Relaxed surfaces of Rb2NaLiCa4I12 (C2/m)

Miller indices refer to the conventional cell with roughly a = 15.7 Å, b = 9.1 Å, c = 24.6 Å, beta = 95.8°. A slab's termination, or an adsorbate's site, needn't be the most stable one. Unless it was free, the lattice is the bulk crystal's, which may come from another functional.

A (001) slab (8 Ca, 24 I, 2 Li, 2 Na and 4 Rb atoms), relaxed in r2SCAN:
40
Lattice="9.138 0 0 4.5572 7.9206 0 0 0 37.9918" pbc="T T F"
I 4.698 2.717 8.598
I 9.252 2.735 8.602
I 6.984 6.656 8.602
I 11.546 6.677 8.597
Li 6.962 4.027 9.624
Ca 0.166 0.096 10.257
Ca 4.678 0.088 10.276
Ca 2.41 4.011 10.276
I 2.416 1.397 12.099
I 6.994 1.373 12.054
I 4.678 5.378 12.054
I 9.322 5.392 12.102
Rb 6.962 4.026 14.594
Rb 11.624 6.723 14.643
I 7.064 1.432 17.198
I 4.764 5.409 17.198
I 9.262 5.356 17.179
I 2.385 1.38 17.267
Na 4.726 2.734 18.996
Ca 9.295 2.734 18.996
Ca 7.005 6.694 18.996
Na 11.574 6.694 18.996
I 7.067 4.087 20.725
I 0.191 0.111 20.813
I 4.688 0.058 20.793
I 2.389 4.035 20.793
Rb 11.524 6.665 23.349
Rb 2.491 1.441 23.398
I 0.13 0.075 25.89
I 4.774 0.089 25.938
I 2.459 4.094 25.938
I 7.037 4.07 25.893
Ca 7.043 1.456 27.716
Ca 4.774 5.379 27.716
Ca 9.287 5.371 27.735
Li 2.49 1.44 28.368
I 9.338 2.733 29.39
I 4.755 2.75 29.394
I 7.026 6.732 29.39
I 11.602 6.71 29.394

A (11-2) slab (16 Ca, 48 I, 4 Li, 4 Na and 8 Rb atoms), relaxed in r2SCAN with the first 29 atoms held:
80
Lattice="9.138 0 0 -2.1449 28.503 0 0 0 28.7526" pbc="T T F"
I 2.304 15.126 11.815
I 6.76 15.087 11.883
I 6.982 19.551 12.323
I 2.41 19.588 12.42
Ca 4.702 21.698 12.546
Ca 0.125 21.72 12.565
I 2.437 23.902 12.819
I 6.969 23.868 12.757
I 2.241 1.813 13.567
I 6.89 1.857 13.6
Ca -0.012 4.061 13.785
Na 4.557 4.061 13.785
Rb 0.032 9.234 13.803
Rb 6.937 27.391 13.766
I 2.224 6.266 13.969
I 6.873 6.309 14.002
I 4.532 12.724 14.75
I 0 12.757 14.812
Ca 2.267 14.927 15.024
Ca 6.844 14.905 15.005
I 4.56 17.038 15.149
I -0.013 17.074 15.246
I 0.209 21.538 15.686
I 4.665 21.499 15.755
Rb 4.609 0.352 16.034
Ca 2.384 23.753 15.987
I 4.636 25.936 16.22
I 0.186 25.989 16.212
I -0.075 3.91 16.91
I 4.519 9.066 7.638
I -0.035 9.009 7.735
I -0.059 13.173 8.26
Ca 2.191 11.005 8.374
Ca 6.86 10.973 8.414
I 4.539 13.141 8.452
I 4.751 17.766 8.548
I 0.108 17.618 8.871
Rb 7.086 24.793 9.214
Ca 6.949 19.673 9.274
I 0.076 21.888 9.419
I 4.794 21.989 9.441
Li 2.52 18.604 9.785
I 2.287 28.386 9.808
I -2.122 28.301 10.173
Li -0.07 15.229 10.255
Na 6.744 1.857 10.409
Ca 2.308 1.897 10.454
I 4.494 4.104 10.571
I 0.038 4.081 10.655
Rb 4.426 7.639 11.066
I 2.348 10.669 11.414
I 6.663 10.601 11.452
Ca 4.526 12.977 11.584
I 4.586 3.885 17.018
Ca 6.85 6.093 17.138
Na 2.241 6.099 17.156
I 4.607 8.315 17.212
Li 4.366 18.833 17.289
Li 7.075 21.491 17.262
I -0.07 8.298 17.377
I 2.111 14.739 18.218
I 6.972 14.816 18.244
Rb -0.075 11.821 18.342
Ca 0.013 17.171 18.255
I 6.81 19.142 18.69
I 2.254 19.001 19.021
I 2.407 23.662 19.219
Ca 0.057 25.75 19.223
Ca 4.771 25.733 19.231
I 6.993 23.563 19.369
I 2.417 27.825 19.814
I 6.979 27.701 20.088
Ca 4.518 8.266 20.226
Rb 4.556 13.113 20.248
I 6.729 5.986 20.358
Rb 4.446 3.084 20.466
Na -0.002 8.148 20.498
I 2.368 6.044 20.564
I 2.303 10.338 20.862
I 6.766 10.271 20.965

A (11-2) slab (24 Ca, 72 I, 6 Li, 6 Na and 12 Rb atoms), relaxed in r2SCAN with the first 27 atoms held:
120
Lattice="9.138 0 0 -2.1449 28.503 0 0 0 35.5528" pbc="T T F"
I -0.013 17.074 15.246
I 0.209 21.538 15.686
I 4.665 21.499 15.755
Rb 4.609 0.352 16.034
Ca 2.384 23.753 15.987
I 4.636 25.936 16.22
I 0.186 25.989 16.212
I -0.075 3.91 16.91
I 4.604 3.884 16.994
Li 4.444 18.931 17.14
Na 2.267 6.092 17.185
Ca 6.836 6.092 17.185
Li 7.082 21.756 17.23
I -0.07 8.3 17.375
I 4.609 8.274 17.459
I 6.89 14.751 18.149
I 2.202 14.697 18.158
Rb -0.075 11.831 18.335
Ca 0.005 16.933 18.382
I 6.861 19.187 18.615
I 2.179 19.148 18.683
I 2.401 23.612 19.124
I 6.967 23.649 19.22
Ca 0.122 25.759 19.346
Ca 4.682 25.781 19.365
I 2.388 27.929 19.558
I 6.994 27.963 19.619
I 4.528 9.05 7.632
I -0.027 8.984 7.767
I -0.045 13.147 8.256
Ca 2.205 10.98 8.395
Ca 6.865 10.953 8.42
I 4.545 13.122 8.494
I 4.754 17.691 8.633
I 0.117 17.562 8.915
Rb 7.141 24.743 9.203
Ca 6.949 19.567 9.433
I 0.076 21.79 9.396
I 4.837 21.927 9.415
Li 2.514 18.631 9.764
I 7.008 28.261 10.106
I 2.281 28.218 10.192
Li -0.038 15.166 10.263
Na 6.733 1.766 10.528
I 4.478 4.013 10.521
Ca 2.306 1.793 10.621
I 0.041 3.998 10.654
Rb 4.426 7.578 11.053
I 2.369 10.643 11.432
I 6.661 10.571 11.451
Ca 4.549 12.944 11.633
I 2.304 15.089 11.866
I 6.795 15.075 11.871
I 2.446 19.593 12.391
I 6.983 19.57 12.523
Ca 0.164 21.712 12.515
Ca 4.706 21.73 12.499
I 7.009 23.873 12.743
I 2.444 23.931 12.85
I 6.896 1.846 13.709
Na 4.542 4.035 13.679
Rb 6.906 27.348 13.666
I 2.179 1.793 13.751
Ca -0.037 4.08 13.752
Rb 0.002 9.212 13.76
I 2.233 6.262 13.926
I 6.826 6.308 14.003
I 4.551 12.72 14.81
I -0.018 12.723 14.86
Ca 2.259 14.91 14.964
Ca 6.848 14.912 14.959
I 4.553 17.023 15.199
Rb 4.509 2.965 20.429
I 6.805 5.881 20.411
I 2.318 5.931 20.454
Na -0.024 8.137 20.513
Rb 4.586 13.333 20.506
Ca 4.562 8.128 20.561
I 6.781 10.33 20.8
I 2.31 10.363 20.805
I -0.046 16.8 21.608
I 4.538 16.833 21.669
Ca 2.243 18.996 21.777
Ca 6.827 18.998 21.776
I 4.546 21.164 21.835
I -0.039 21.114 22.02
I 4.749 25.616 22.535
I 0.081 25.57 22.594
Ca 6.963 27.739 22.736
Rb 0.042 4.484 22.843
I 2.194 1.526 22.914
I 6.936 1.583 22.897
I 0.012 8.005 23.804
I 4.49 8.004 23.751
Ca 2.287 10.189 23.948
Na 6.794 10.197 23.98
I 0.038 12.416 23.998
I 4.49 12.417 24.143
Li -0.206 22.933 24.134
Li 2.485 25.623 24.118
Ca 4.58 21.314 24.88
I 6.655 18.878 24.958
I 2.415 18.959 24.997
Rb 4.484 15.936 25.168
I 2.243 23.245 25.483
I 6.785 23.125 25.787
Ca 2.342 1.363 25.923
Ca 6.772 1.378 25.904
I 6.975 27.785 25.965
I 2.421 27.698 26.145
I -0.01 3.44 26.555
I 4.555 3.348 26.722
Ca -0.056 12.385 27.012
Rb -0.022 17.234 26.969
Rb -0.137 7.201 27.245
I 2.153 10.108 27.164
Na 4.559 12.27 27.268
I 6.93 10.169 27.364
I 6.871 14.463 27.644
I 2.186 14.399 27.747

A (100) slab (16 Ca, 48 I, 4 Li, 4 Na and 8 Rb atoms), relaxed in r2SCAN with the first 40 atoms held:
80
Lattice="9.1499 0 0 0 24.5936 0 0 0 32.0943" pbc="T T F"
I 4.575 9.582 12.297
I 0 9.665 12.336
I 2.291 21.879 12.434
I 6.858 21.879 12.434
Li 0 12.541 12.881
Ca 4.575 14.903 12.99
Ca 2.315 7.729 13.445
Ca 6.834 7.729 13.445
Rb 0 19.138 13.373
I 0 0.666 14.11
I 4.575 0.754 14.089
I 2.378 13.018 14.176
I 6.772 13.018 14.176
I 4.575 5.811 14.491
I 0 5.859 14.541
Ca 2.287 23.411 15.181
Ca 6.862 23.411 15.181
I 4.575 16.37 15.821
I 0 16.418 15.872
I 2.197 9.211 16.186
I 6.953 9.211 16.186
I 0 21.475 16.273
I 4.575 21.563 16.252
Ca 2.26 14.5 16.918
Ca 6.89 14.5 16.918
Rb 4.575 3.091 16.99
Ca 0 7.327 17.373
Li 4.575 9.689 17.482
I 2.284 0.35 17.928
I 6.866 0.35 17.928
I 4.575 12.564 18.027
I 0 12.647 18.066
I 2.245 5.455 18.544
I 6.905 5.455 18.544
Rb 0 18.695 18.744
Na 0 23.017 19.117
Na 4.575 23.017 19.117
Rb 0 2.746 19.489
I 2.245 15.986 19.69
I 6.905 15.986 19.69
I 0 16.759 7.782
I 4.575 16.89 7.89
I 2.344 9.85 8.157
I 6.806 9.85 8.157
Ca 2.259 15.284 9.22
Ca 6.891 15.284 9.22
Rb 0 3.722 9.446
Ca 4.575 8.35 9.499
Li 0 9.893 9.457
I 2.317 1.064 9.983
I 6.833 1.064 9.983
I 0 13.283 10.128
I 4.575 13.394 10.22
I 2.379 6.267 10.627
I 6.77 6.267 10.627
Rb 4.575 19.491 10.66
Na 0 24.039 11.264
Na 4.575 23.987 11.26
Rb 4.575 3.48 11.549
I 2.367 16.85 11.858
I 6.783 16.85 11.858
I 0 8.881 20.129
I 2.32 21.004 20.236
I 6.83 21.004 20.236
I 4.575 9.019 20.252
Ca 0 13.918 20.846
Li 4.575 12.157 20.902
Ca 2.302 7.004 21.194
Ca 6.848 7.004 21.194
Rb 4.575 18.245 21.468
I 0 24.493 21.96
I 4.575 24.463 22.076
I 2.238 12.455 22.206
I 6.911 12.455 22.206
I 0 5.378 22.469
I 4.575 5.615 22.677
Ca 2.288 22.499 22.906
Ca 6.862 22.499 22.906
I 4.575 20.818 24.186
I 0 21.137 24.422

A (201) slab (16 Ca, 48 I, 4 Li, 4 Na and 8 Rb atoms), relaxed in r2SCAN with the first 32 atoms held:
80
Lattice="9.1499 0 0 4.5749 26.5741 0 0 0 30.5109" pbc="T T F"
I 2.197 5.003 12.464
I 6.953 5.003 12.464
I 6.858 18.214 12.632
I 11.441 18.214 12.632
Rb 9.15 15.318 12.717
Ca 9.15 2.852 13.039
I 2.245 0.718 13.603
I 6.905 0.718 13.603
Rb 4.575 24.424 13.704
Li 4.575 5.075 13.843
I 4.575 11.949 14.235
I 9.15 11.98 14.298
Ca 2.26 9.838 14.729
Ca 6.89 9.838 14.729
I 4.575 7.661 15.215
I 9.15 20.947 15.234
I 4.575 21.037 15.24
I 9.15 7.728 15.277
Ca 6.862 18.864 15.71
Ca 11.437 18.864 15.71
I 9.15 3.425 16.143
I 4.575 3.493 16.205
I 9.15 16.691 16.179
I 4.575 16.781 16.185
Ca 2.26 1.315 16.691
Ca 6.89 1.315 16.691
I 4.575 25.748 17.121
I 9.15 25.778 17.184
Li 4.575 6.078 17.577
Rb 9.15 13.304 17.716
I 2.245 10.436 17.817
I 6.905 10.436 17.817
I 4.575 23.737 7.505
I 9.15 23.955 7.786
I 4.575 6.418 8.589
Ca 6.864 22.005 8.587
Ca 11.436 22.005 8.587
I 9.15 6.459 8.729
I 9.15 19.877 8.793
I 4.575 19.819 8.883
I 4.575 2.322 9.318
Ca 2.371 4.507 9.472
Ca 6.779 4.507 9.472
I 9.15 2.382 9.846
Rb 4.575 16.335 10.329
I 2.355 13.546 10.474
I 6.795 13.546 10.474
Li 9.15 8.517 10.667
Rb 9.15 25.654 11.106
Ca 4.575 11.641 11.172
I 2.43 9.262 11.641
I 6.719 9.262 11.641
I 6.895 22.656 11.573
I 11.405 22.656 11.573
Na 4.575 20.371 12.066
Na 9.15 20.354 12.07
Ca 9.15 8.372 18.356
I 2.153 6.114 18.828
I 6.997 6.114 18.828
I 6.842 19.404 18.862
I 11.458 19.404 18.862
Rb 4.575 22.451 18.851
Na 4.575 16.968 19.265
Na 9.15 17.067 19.328
I 2.43 1.916 19.771
I 6.72 1.916 19.771
I 6.893 15.044 20.005
I 11.407 15.044 20.005
Rb 4.575 12.301 20.116
Ca 9.15 26.151 20.25
Li 9.15 2.71 20.706
Rb 9.15 21.506 20.716
I 6.933 24.25 21.003
I 11.367 24.25 21.003
I 9.15 8.787 21.538
Ca 2.377 6.669 21.807
Ca 6.773 6.669 21.807
I 4.575 8.87 21.868
I 9.15 4.74 22.629
I 4.575 4.789 22.77

A (11-2) slab (16 Ca, 48 I, 4 Li, 4 Na and 8 Rb atoms), relaxed in r2SCAN with the first 28 atoms held:
80
Lattice="9.138 0 0 -2.1449 28.503 0 0 0 29.0598" pbc="T T F"
I 4.677 26.255 12.631
I 0.188 26.298 12.664
Na 0 0 12.848
Ca 4.569 0 12.848
Rb 2.38 23.33 12.83
Rb 4.613 5.173 12.867
I 6.805 2.205 13.033
I 2.316 2.248 13.066
I -0.025 8.662 13.814
I 4.581 8.696 13.876
Ca 2.287 10.844 14.068
Ca 6.848 10.866 14.088
I 0.003 12.977 14.213
I 4.568 13.013 14.31
I 0.108 17.438 14.818
I 4.79 17.477 14.75
Ca 6.965 19.692 15.051
Rb 7.045 24.794 15.098
I 0.079 21.875 15.284
I 4.767 21.928 15.276
I 2.361 28.352 15.974
I -2.098 28.325 16.058
Ca 2.279 2.031 16.249
Na 6.848 2.031 16.249
Li -0.113 14.869 16.204
Li 2.525 17.695 16.294
I 4.511 4.239 16.439
I 0.051 4.213 16.523
I 0.291 13.546 7.759
I 4.747 13.441 8.095
Rb 2.571 20.731 8.281
Ca 2.432 15.504 8.516
I 4.648 17.759 8.471
I 0.318 17.858 8.483
I 6.881 24.375 8.814
I 2.475 24.248 9.234
Li 7.241 13.83 9.285
Na 0.041 26.339 9.481
Ca 4.756 26.37 9.522
I 9.06 0.111 9.63
I 4.613 0.024 9.706
Li 4.505 11.387 9.809
Rb -0.13 3.722 10.337
I 6.882 6.623 10.318
I 2.167 6.482 10.411
Ca 0.01 8.56 10.748
I 2.106 10.956 10.948
I 7.007 11.058 10.9
I 7.034 15.557 11.506
Ca 0.165 17.678 11.545
I 2.44 15.519 11.607
Ca 4.745 17.668 11.563
I 2.454 19.843 11.842
I 7.034 19.895 11.935
I 6.814 10.616 17.248
I 2.312 10.654 17.241
Ca 4.589 12.79 17.422
Rb 4.53 7.741 17.461
I 2.324 15.096 17.65
I 6.735 15.067 17.729
I 6.981 19.59 18.267
Ca 0.202 21.67 18.31
Ca 4.648 21.699 18.297
I 2.442 19.503 18.456
I 7 23.764 18.869
I 2.416 23.646 19.104
I 2.22 1.902 19.482
Ca -0.005 4.201 19.512
Rb 6.902 27.553 19.542
Na 4.612 4.11 19.594
I 6.96 1.977 19.735
Rb 0.024 9.249 19.757
I 6.919 6.305 20.007
I 2.249 6.225 20.135
I 4.511 12.628 20.573
Ca 6.865 14.837 20.776
Ca 2.211 14.873 20.763
I -0.011 12.703 21.204
I -0.037 16.874 21.281
I 4.541 16.601 21.747

A (11-1) slab (16 Ca, 48 I, 4 Li, 4 Na and 8 Rb atoms), relaxed in r2SCAN with the first 44 atoms held:
80
Lattice="9.138 0 0 2.436 25.3702 0 0 0 32.597" pbc="T T F"
Na 4.557 2.09 12.338
Ca 9.126 2.09 12.338
Ca 4.585 11.169 12.577
Li 2.525 16.124 12.76
I 9.217 20.421 12.908
I 4.767 20.475 12.914
I 2.224 4.164 13.106
I 6.873 4.197 13.15
I 2.304 13.278 13.406
I 6.76 13.222 13.461
Rb 7.045 23.284 13.511
Rb 9.17 7.068 13.742
I 6.982 17.404 15.082
I 2.41 17.414 15.185
I 9.063 1.106 15.308
I 4.604 1.058 15.383
I 4.532 10.177 15.59
I 9.138 10.192 15.658
Ca 4.702 19.413 15.871
Ca 9.263 19.429 15.896
Na 2.267 3.135 16.158
Ca 6.836 3.135 16.158
Ca 2.267 12.226 16.444
Ca 6.844 12.21 16.42
I 6.969 21.447 16.657
I 2.437 21.463 16.726
I 9.068 5.211 16.933
I 4.609 5.163 17.007
I 4.56 14.226 17.13
I 9.125 14.235 17.234
Rb 6.937 24.571 18.574
Rb 9.063 8.356 18.804
I 4.665 18.362 18.91
I 9.347 18.418 18.855
I 2.309 2.105 19.209
I 6.798 2.072 19.165
I 2.202 11.165 19.402
I 6.89 11.218 19.408
Li 4.444 15.516 19.556
Ca 2.384 20.471 19.738
Ca 4.545 4.18 19.978
Na 9.114 4.18 19.978
Ca 9.143 13.258 20.217
Li 7.082 18.214 20.4
I 9.131 8.353 7.791
I 4.545 8.317 7.877
Ca 2.215 10.12 8.956
Ca 6.892 10.091 8.962
I 9.108 12.244 9.391
I 4.564 12.148 9.558
Rb 4.499 6.33 11.037
I 4.666 16.585 11.053
I 6.885 0.308 11.187
I 2.227 0.245 11.272
I 9.264 16.359 11.254
Rb 2.409 22.765 11.549
I 6.767 9.011 11.812
I 2.331 9.084 11.818
Li 9.01 13.689 11.928
Ca 6.937 18.161 12.178
I 6.716 6.321 20.534
I 2.381 6.38 20.476
I 4.595 22.585 20.493
I 9.434 22.7 20.502
I 6.918 15.369 20.887
I 2.252 15.03 21.148
Rb 0.138 0.177 21.711
Rb 4.597 9.253 21.666
I 2.407 19.465 22.696
I 4.402 3.414 22.945
I 7.012 19.395 22.931
I 9.12 3.47 23.083
Ca 9.233 21.568 23.349
Ca 4.752 21.519 23.365
Ca 2.185 5.651 23.519
Na 6.847 5.666 23.646
I 9.179 7.724 23.936
I 6.978 23.306 24.443
I 2.436 23.179 24.594
I 4.437 7.336 24.673

A (11-1) slab (24 Ca, 72 I, 6 Li, 6 Na and 12 Rb atoms), relaxed in r2SCAN with the first 44 atoms held:
120
Lattice="9.138 0 0 2.436 25.3702 0 0 0 40.237" pbc="T T F"
Na 2.267 3.135 16.158
Ca 6.836 3.135 16.158
Ca 2.267 12.226 16.444
Ca 6.844 12.21 16.42
I 6.969 21.447 16.657
I 2.437 21.463 16.726
I 9.068 5.211 16.933
I 4.609 5.163 17.007
I 4.56 14.226 17.13
I 9.125 14.235 17.234
Rb 6.937 24.571 18.574
Rb 9.063 8.356 18.804
I 4.665 18.362 18.91
I 9.347 18.418 18.855
I 2.309 2.105 19.209
I 6.798 2.072 19.165
I 2.202 11.165 19.402
I 6.89 11.218 19.408
Li 4.444 15.516 19.556
Ca 2.384 20.471 19.738
Ca 4.545 4.18 19.978
Na 9.114 4.18 19.978
Ca 9.143 13.258 20.217
Li 7.082 18.214 20.4
I 4.636 22.511 20.548
I 9.324 22.565 20.554
I 6.781 6.254 20.746
I 2.292 6.287 20.79
I 6.861 15.367 21.046
I 2.179 15.312 21.101
Rb 0.028 0.004 21.151
Rb 4.589 9.158 21.382
I 2.401 19.494 22.722
I 6.967 19.504 22.825
I 4.482 3.196 22.948
I 9.161 3.148 23.023
I 9.089 12.266 23.23
I 4.558 12.282 23.298
Ca 4.682 21.519 23.536
Ca 9.26 21.503 23.511
Ca 2.255 5.225 23.798
Na 6.824 5.225 23.798
Ca 2.263 14.3 24.06
Ca 6.824 14.316 24.084
I 4.56 8.333 7.882
I 9.133 8.301 7.909
Ca 2.228 10.084 9.03
Ca 6.895 10.07 9.04
I 9.123 12.23 9.388
I 4.565 12.137 9.606
Rb 4.551 6.295 10.971
I 4.731 16.539 10.954
I 9.281 16.327 11.222
I 6.893 0.022 11.335
Rb 2.404 22.409 11.262
I 4.639 25.293 11.428
I 6.748 9.023 11.897
I 2.38 9.057 11.89
Li 9.041 13.661 11.879
Ca 6.942 18.02 12.316
Na 4.513 1.86 12.408
Ca 9.134 1.788 12.52
Li 2.591 16.246 12.6
I 2.17 4.044 12.714
Ca 4.573 11.256 12.66
I 9.108 20.326 12.844
I 4.861 20.391 12.903
I 6.902 4.043 12.985
I 6.787 13.242 13.43
I 2.302 13.292 13.383
Rb 7.032 23.242 13.521
Rb 9.174 7.02 13.817
I 2.416 17.437 15.117
I 6.978 17.336 15.284
I 9.07 1.026 15.426
I 4.602 1.056 15.359
I 4.538 10.168 15.586
I 9.138 10.181 15.619
Ca 4.692 19.395 15.935
Ca 9.276 19.411 15.937
I 2.391 23.564 24.252
I 6.991 23.569 24.271
I 9.147 7.22 24.48
I 4.473 7.324 24.498
I 4.548 16.388 24.649
I 9.113 16.323 24.712
Rb 9.076 1.374 26.256
Rb 4.455 10.561 26.539
I 9.226 20.487 26.502
I 4.754 20.554 26.475
I 2.262 4.186 26.793
I 6.802 4.202 26.843
I 6.715 13.374 27.046
I 2.344 13.453 27.079
Li 8.944 17.482 27.285
Ca 6.97 22.573 27.304
Ca 9.089 6.275 27.527
Na 4.509 6.408 27.664
Ca 4.574 15.663 27.658
I 6.964 8.516 28.014
I 2.071 8.466 28.083
Li 2.501 20.116 28.064
I 9.148 24.71 28.085
I 4.881 24.804 28.089
I 2.243 17.44 28.618
I 6.765 17.297 28.85
Rb 4.678 2.32 29.34
Rb 9.141 11.42 29.252
I 6.985 21.568 30.27
I 8.957 5.588 30.52
I 2.444 21.49 30.51
I 4.538 5.653 30.734
Ca 9.323 23.624 30.941
Ca 4.671 23.663 30.924
Ca 6.752 7.834 31.069
Na 2.259 7.856 31.198
I 4.609 9.951 31.328
I 9.12 0.026 32.03
I 7.006 25.269 32.189
I 8.989 9.512 32.26

A (11-1) slab (16 Ca, 48 I, 4 Li, 4 Na and 8 Rb atoms), relaxed in r2SCAN with the first 36 atoms held:
80
Lattice="9.138 0 0 2.436 25.3702 0 0 0 29.8398" pbc="T T F"
I 2.425 15.315 12.098
I 6.991 15.324 12.201
I 6.942 24.387 12.325
I 2.482 24.339 12.399
I 9.113 8.087 12.606
I 4.581 8.103 12.675
Ca 4.706 17.34 12.912
Ca 9.283 17.324 12.888
Ca 2.279 1.045 13.174
Na 6.848 1.045 13.174
Ca 2.287 10.12 13.436
Ca 6.848 10.136 13.46
I 2.412 19.357 13.673
I 7.018 19.373 13.742
I 4.511 3.121 13.949
I 9.19 3.073 14.023
I 9.141 12.136 14.147
I 4.568 12.146 14.25
Rb 2.38 22.481 15.59
Rb 4.505 6.266 15.821
I 4.79 16.328 15.871
I 9.246 16.272 15.926
I 6.89 0.015 16.225
I 4.677 25.353 16.182
I 2.333 9.128 16.424
I 6.783 9.075 16.418
Li 9.025 13.426 16.572
Ca 6.965 18.381 16.754
Na 4.557 2.09 16.994
Ca 9.126 2.09 16.994
Ca 4.585 11.169 17.234
Li 2.525 16.124 17.416
I 9.217 20.421 17.564
I 4.767 20.475 17.57
I 2.224 4.164 17.763
I 6.873 4.197 17.806
I 9.302 14.533 7.899
I 4.745 14.237 8.261
Rb 6.984 20.449 8.268
I 4.744 23.37 8.296
Rb 9.123 4.458 8.427
I 9.228 23.282 8.395
I 2.243 7.112 8.63
I 6.913 7.168 8.613
Ca 2.399 16.054 9.171
Ca 6.994 25.164 9.443
Na 11.519 25.228 9.446
Li 4.484 11.814 9.457
Li 7.24 14.168 9.647
I 6.73 2.014 9.71
Ca 9.163 8.918 9.665
I 4.578 18.304 9.823
I 9.429 18.371 9.878
I 2.328 2.003 9.995
I 2.083 11.167 10.441
I 6.993 11.232 10.386
Rb 2.475 21.222 10.519
Rb 4.606 5.134 10.665
I 2.308 13.305 17.975
I 6.744 13.267 18.044
Rb 7.105 23.314 18.659
Rb 9.225 7.021 18.995
I 6.973 17.309 19.681
I 9.02 1.086 19.906
I 2.453 17.222 19.925
I 4.57 1.128 20.085
I 4.51 10.257 20.209
Ca 9.321 19.32 20.447
Ca 4.668 19.372 20.444
Ca 6.785 3.235 20.781
I 9.137 10.216 20.798
Na 2.301 3.253 20.853
Ca 6.867 12.329 20.993
Ca 2.219 12.374 21.004
I 4.624 5.157 21.543
I 7.01 21.012 21.617
I 2.408 21.06 21.581
I 9.051 4.909 21.894
I 9.1 14.199 21.948
I 4.555 13.869 22.286

A (11-1) slab (24 Ca, 72 I, 6 Li, 6 Na and 12 Rb atoms), relaxed in r2SCAN with the first 35 atoms held:
120
Lattice="9.138 0 0 2.436 25.3702 0 0 0 37.4797" pbc="T T F"
I 4.79 16.328 15.871
I 9.246 16.272 15.926
I 6.89 0.015 16.225
I 4.677 25.353 16.182
I 2.333 9.128 16.424
I 6.783 9.075 16.418
Li 9.025 13.426 16.572
Ca 6.965 18.381 16.754
Na 4.557 2.09 16.994
Ca 9.126 2.09 16.994
Ca 4.585 11.169 17.234
Li 2.525 16.124 17.416
I 9.217 20.421 17.564
I 4.767 20.475 17.57
I 2.224 4.164 17.763
I 6.873 4.197 17.806
I 6.76 13.222 18.117
I 2.304 13.278 18.062
Rb 7.045 23.284 18.167
Rb 9.17 7.068 18.398
I 6.982 17.404 19.738
I 2.41 17.414 19.841
I 4.604 1.058 20.039
I 9.063 1.106 19.965
I 4.532 10.177 20.246
I 9.138 10.192 20.314
Ca 4.702 19.413 20.528
Ca 9.263 19.429 20.552
Na 2.267 3.135 20.814
Ca 6.836 3.135 20.814
Ca 2.267 12.226 21.1
Ca 6.844 12.21 21.076
I 6.969 21.447 21.313
I 2.437 21.463 21.382
I 9.068 5.211 21.589
I 9.327 14.381 7.955
I 4.725 14.075 8.337
Rb 6.994 20.305 8.329
I 4.776 23.25 8.376
Rb 9.124 4.314 8.474
I 9.227 23.162 8.469
I 2.225 6.989 8.692
I 6.934 7.045 8.672
Ca 2.39 15.865 9.332
Li 4.489 11.648 9.515
Na 11.531 25.113 9.481
Ca 7.012 25.005 9.604
Li 7.236 14.057 9.651
I 6.731 1.886 9.798
Ca 9.164 8.767 9.801
I 4.557 18.158 9.827
I 9.46 18.243 9.9
I 2.352 1.876 10.033
I 7.014 11.106 10.425
I 2.062 11.055 10.479
Rb 2.493 21.123 10.51
Rb 4.61 5.074 10.663
I 7.016 15.311 12.14
I 2.422 15.212 12.309
I 2.481 24.259 12.43
I 6.935 24.232 12.504
I 4.576 8.091 12.679
I 9.122 7.966 12.777
Ca 4.729 17.29 12.93
Ca 9.284 17.295 12.936
Ca 2.266 1.01 13.214
Na 6.853 1.006 13.226
Ca 2.284 10.096 13.487
Ca 6.854 10.099 13.501
I 2.438 19.344 13.631
I 7.015 19.364 13.677
I 4.514 3.087 13.812
I 9.18 3.033 13.921
I 9.135 12.115 14.14
I 4.578 12.123 14.204
Rb 2.382 22.453 15.701
Rb 4.513 6.256 15.878
I 4.594 5.124 21.519
I 4.56 14.259 21.691
I 9.125 14.239 21.837
Rb 6.942 24.644 23.304
I 4.665 18.384 23.532
I 9.321 18.459 23.492
Rb 9.046 8.423 23.595
I 2.241 2.077 23.848
I 6.844 2.059 23.796
I 2.26 11.204 24.037
I 6.825 11.264 24.044
Li 4.431 15.502 24.151
Ca 2.385 20.482 24.395
Ca 4.535 4.147 24.57
Na 9.095 4.26 24.748
Ca 9.146 13.217 24.851
I 2.403 6.365 25.124
Li 7.069 18.183 25.068
I 6.673 6.307 25.178
I 4.613 22.55 25.17
I 9.43 22.687 25.17
I 2.148 15.358 25.632
I 6.856 15.378 25.571
Rb 0.141 0.159 26.352
Rb 4.623 9.229 26.484
I 2.386 19.439 27.325
I 4.403 3.347 27.528
I 7.023 19.371 27.538
I 9.119 3.421 27.79
I 9.068 12.354 27.828
Ca 4.741 21.463 28.046
Ca 9.233 21.544 28.019
Ca 2.204 5.589 28.168
Na 6.847 5.61 28.3
I 4.55 12.323 28.436
I 9.193 7.674 28.519
Ca 2.286 14.444 28.588
Ca 6.775 14.479 28.607
I 6.966 23.236 29.141
I 2.437 23.148 29.247
I 4.442 7.194 29.426
I 4.522 16.317 29.531
I 9.11 15.971 29.892
